Relaxed structures from a DFT study of these cases:
- a parallel bilayer of MoSi2N4 in AbBcBbA BcCaCcB stacking; sites lettered from the bottom, anions in capitals
- a parallel bilayer of MoSi2N4 midway between AbBcBbA BcCaCcB and AbBcBbA CaAbAaC stacking; sites lettered from the bottom, anions in capitals

They can include metastable forms, forms that only their symmetry keeps from distorting, and reference structures, such as a clean host or a free molecule. Many lattices were held, and may come from another functional.

A free-standing sheet (1 Mo, 4 N and 2 Si atoms), relaxed in r2SCAN+rVV10 with the lattice free:
7
Lattice="2.5036 -1.4454 0 2.5036 1.4454 0 0 0 21" pbc="T T F"
N 0 0 7.024
Si 1.669 0 7.519
N 1.669 0 9.253
Mo 3.338 0 10.5
N 1.669 0 11.747
Si 1.669 0 13.481
N 0 0 13.976

A free-standing sheet (2 Mo, 8 N and 4 Si atoms), relaxed in r2SCAN+rVV10:
14
Lattice="2.5036 -1.4454 0 2.5036 1.4454 0 0 0 32" pbc="T T F"
N 0 0 7.553
Si 1.669 0 8.048
N 1.669 0 9.782
Mo 3.338 0 11.029
N 1.669 0 12.275
Si 1.669 0 14.009
N 0 0 14.502
N 1.669 0 17.498
Si 3.338 0 17.991
N 3.338 0 19.725
Mo 0 0 20.971
N 3.338 0 22.218
Si 3.338 0 23.952
N 1.669 0 24.447

A free-standing sheet (2 Mo, 8 N and 4 Si atoms), relaxed in r2SCAN+rVV10 with the layers' lateral shift held:
14
Lattice="2.5036 -1.4454 0 2.5036 1.4454 0 0 0 32" pbc="T T F"
N 0 0 7.511
Si 1.669 0 8.006
N 1.669 0 9.741
Mo 3.338 0 10.987
N 1.669 0 12.234
Si 1.67 0 13.968
N 0 0 14.461
N 2.504 0 17.539
Si 4.174 0 18.032
N 4.172 0 19.766
Mo 0.834 0 21.013
N 4.172 0 22.259
Si 4.172 0 23.994
N 2.503 0 24.489

A free-standing sheet (1 Mo, 4 N and 2 Si atoms), relaxed in rev-vdW-DF2 with the lattice free:
7
Lattice="2.5144 -1.4517 0 2.5144 1.4517 0 0 0 21" pbc="T T F"
N 0 0 7.007
Si 1.676 0 7.509
N 1.676 0 9.254
Mo 3.353 0 10.5
N 1.676 0 11.746
Si 1.676 0 13.491
N 0 0 13.993

A free-standing sheet (2 Mo, 8 N and 4 Si atoms), relaxed in rev-vdW-DF2:
14
Lattice="2.5144 -1.4517 0 2.5144 1.4517 0 0 0 32" pbc="T T F"
N 0 0 7.518
Si 1.676 0 8.02
N 1.676 0 9.765
Mo 3.353 0 11.011
N 1.676 0 12.257
Si 1.676 0 14.001
N 0 0 14.502
N 1.676 0 17.498
Si 3.353 0 17.999
N 3.353 0 19.744
Mo 0 0 20.989
N 3.353 0 22.235
Si 3.353 0 23.98
N 1.676 0 24.482

A free-standing sheet (2 Mo, 8 N and 4 Si atoms), relaxed in rev-vdW-DF2 with the layers' lateral shift held:
14
Lattice="2.5144 -1.4517 0 2.5144 1.4517 0 0 0 32" pbc="T T F"
N 0 0 7.476
Si 1.676 0 7.978
N 1.676 0 9.723
Mo 3.352 0 10.969
N 1.676 0 12.215
Si 1.677 0 13.96
N 0 0 14.461
N 2.515 0 17.539
Si 4.192 0 18.04
N 4.19 0 19.785
Mo 0.838 0 21.031
N 4.19 0 22.277
Si 4.19 0 24.022
N 2.514 0 24.524

A free-standing sheet (1 Mo, 4 N and 2 Si atoms), relaxed in LDA with the lattice free:
7
Lattice="2.4929 -1.4392 0 2.4929 1.4392 0 0 0 21" pbc="T T F"
N 0 0 7.041
Si 1.662 0 7.537
N 1.662 0 9.269
Mo 3.324 0 10.5
N 1.662 0 11.731
Si 1.662 0 13.463
N 0 0 13.959

A free-standing sheet (2 Mo, 8 N and 4 Si atoms), relaxed in LDA:
14
Lattice="2.4929 -1.4392 0 2.4929 1.4392 0 0 0 32" pbc="T T F"
N 0 0 7.585
Si 1.662 0 8.08
N 1.662 0 9.812
Mo 3.324 0 11.043
N 1.662 0 12.274
Si 1.662 0 14.007
N 0 0 14.5
N 1.662 0 17.499
Si 3.324 0 17.994
N 3.324 0 19.726
Mo 0 0 20.957
N 3.324 0 22.188
Si 3.324 0 23.92
N 1.662 0 24.416

A free-standing sheet (2 Mo, 8 N and 4 Si atoms), relaxed in LDA with the layers' lateral shift held:
14
Lattice="2.4929 -1.4392 0 2.4929 1.4392 0 0 0 32" pbc="T T F"
N 0 0 7.532
Si 1.662 0 8.028
N 1.662 0 9.76
Mo 3.324 0 10.991
N 1.662 0 12.222
Si 1.663 0 13.954
N 0 0 14.449
N 2.493 0 17.551
Si 4.156 0 18.046
N 4.154 0 19.778
Mo 0.831 0 21.009
N 4.155 0 22.24
Si 4.155 0 23.972
N 2.493 0 24.468
